Relaxed crystal structures

Mg3MnO4 (R-3m), relaxed in r2SCAN:
{"group": "R-3m", "cell": {"a": 3.003, "c": 29.718}, "sites": [["Mn", "3a", 0, 0, 0], ["Mg", "3b", 0, 0, 0.5], ["Mg", "6c", 0, 0, 0.2481], ["O", "6c", 0, 0, 0.126], ["O", "6c", 0, 0, 0.3787]]}

Mg3MnO4 (R-3m), relaxed in HSE06:
{"group": "R-3m", "cell": {"a": 3.005, "c": 29.685}, "sites": [["Mn", "3a", 0, 0, 0], ["Mg", "3b", 0, 0, 0.5], ["Mg", "6c", 0, 0, 0.2481], ["O", "6c", 0, 0, 0.126], ["O", "6c", 0, 0, 0.3786]]}

Mg3VO4 (R-3m), relaxed in r2SCAN:
{"group": "R-3m", "cell": {"a": 2.97, "c": 29.572}, "sites": [["V", "3a", 0, 0, 0], ["Mg", "3b", 0, 0, 0.5], ["Mg", "6c", 0, 0, 0.2488], ["O", "6c", 0, 0, 0.1256], ["O", "6c", 0, 0, 0.3778]]}

Mg4Ru2O9 (P-3c1), relaxed in r2SCAN:
{"group": "P-3c1", "cell": {"a": 5.092, "c": 13.93}, "sites": [["Ru", "4c", 0, 0, 0.3515], ["Mg", "4d", "1/3", "2/3", 0.0192], ["Mg", "4d", "1/3", "2/3", 0.3139], ["O", "6f", 0.2915, 0, 0.25], ["O", "12g", 0.3417, 0.3121, 0.0848]]}

Mg6CrO7 (C2/m), relaxed in r2SCAN:
{"group": "C2/m", "cell": {"a": 5.22, "b": 2.946, "c": 17.281, "beta": 92.03}, "sites": [["Cr", "2a", 0, 0, 0], ["Mg", "4i", 0.785, 0, 0.1488], ["Mg", "4i", 0.4716, 0, 0.2893], ["Mg", "4i", 0.1572, 0, 0.4298], ["O", "4i", 0.4539, 0, 0.0805], ["O", "4i", 0.1288, 0, 0.2191], ["O", "4i", 0.8144, 0, 0.3595], ["O", "2d", 0, 0.5, 0.5]]}

Mg8VO9 (P-3m1), relaxed in r2SCAN:
{"group": "P-3m1", "cell": {"a": 2.972, "c": 21.993}, "sites": [["V", "1a", 0, 0, 0], ["Mg", "2d", "1/3", "2/3", 0.8864], ["Mg", "2d", "1/3", "2/3", 0.224], ["Mg", "2c", 0, 0, 0.3344], ["Mg", "2d", "1/3", "2/3", 0.5552], ["O", "2d", "1/3", "2/3", 0.0597], ["O", "2c", 0, 0, 0.1688], ["O", "2d", "1/3", "2/3", 0.7208], ["O", "2d", "1/3", "2/3", 0.3896], ["O", "1b", 0, 0, 0.5]]}

Mg8VO9 (P-3m1), relaxed in r2SCAN+U:
{"group": "P-3m1", "cell": {"a": 2.976, "c": 21.996}, "sites": [["V", "1a", 0, 0, 0], ["Mg", "2d", "1/3", "2/3", 0.8861], ["Mg", "2d", "1/3", "2/3", 0.2242], ["Mg", "2c", 0, 0, 0.3345], ["Mg", "2d", "1/3", "2/3", 0.5552], ["O", "2d", "1/3", "2/3", 0.0599], ["O", "2c", 0, 0, 0.169], ["O", "2d", "1/3", "2/3", 0.7206], ["O", "2d", "1/3", "2/3", 0.3897], ["O", "1b", 0, 0, 0.5]]}

Mg8VO9 (I4/mmm), relaxed in r2SCAN:
{"group": "I4/mmm", "cell": {"a": 2.983, "c": 37.943}, "sites": [["V", "2a", 0, 0, 0], ["Mg", "4e", 0, 0, 0.1118], ["Mg", "4e", 0, 0, 0.2224], ["Mg", "4e", 0, 0, 0.3329], ["Mg", "4e", 0, 0, 0.4439], ["O", "2b", 0, 0, 0.5], ["O", "4e", 0, 0, 0.0568], ["O", "4e", 0, 0, 0.1671], ["O", "4e", 0, 0, 0.2776], ["O", "4e", 0, 0, 0.3883]]}

Mg8VO9 (P-31m), relaxed in r2SCAN:
{"group": "P-31m", "cell": {"a": 5.152, "c": 14.645}, "sites": [["V", "2c", "1/3", "2/3", 0], ["Mg", "1a", 0, 0, 0], ["Mg", "6k", 0.6663, 0, 0.1685], ["Mg", "6k", 0.3331, 0, 0.3343], ["Mg", "1b", 0, 0, 0.5], ["Mg", "2d", "1/3", "2/3", 0.5], ["O", "6k", 0.3273, 0, 0.087], ["O", "2e", 0, 0, 0.2519], ["O", "4h", "1/3", "2/3", 0.2512], ["O", "6k", 0.6665, 0, 0.4171]]}
